Relaxed point defects in SbNb3 (Pm-3n)

Each is one defect in a periodic cell, named by the atoms that it adds and removes. Nearby atoms may have rearranged, and its site needn't be the most stable one. Unless it was free, the lattice is the bulk crystal's, which may come from another functional.

One interstitial O atom (Nb12OSb4), relaxed in r2SCAN with the lattice free:
17
Lattice="-5.3252 -0.0745 -5.3252 0.0277 5.372 -5.2792 5.3067 -0.0001 -5.3067" pbc="T T T"
Nb -1.272 5.069 -13.39
Nb 1.444 5.241 -13.387
Nb 0.046 2.649 -12.055
Nb -2.546 3.959 -10.705
Nb 2.756 3.985 -10.71
Sb 0.099 5.321 -10.597
Nb 0.131 2.703 -9.393
Sb -2.659 2.623 -8.048
Sb 2.767 2.592 -8.034
Nb -1.201 5.295 -7.995
Nb 1.446 5.358 -8.007
O -0.07 1.286 -7.906
Nb 0.135 2.875 -6.677
Sb -5.249 -0.02 -5.437
Nb -2.594 1.286 -5.383
Nb 2.72 1.323 -5.372
Nb 0.077 2.66 -4.07
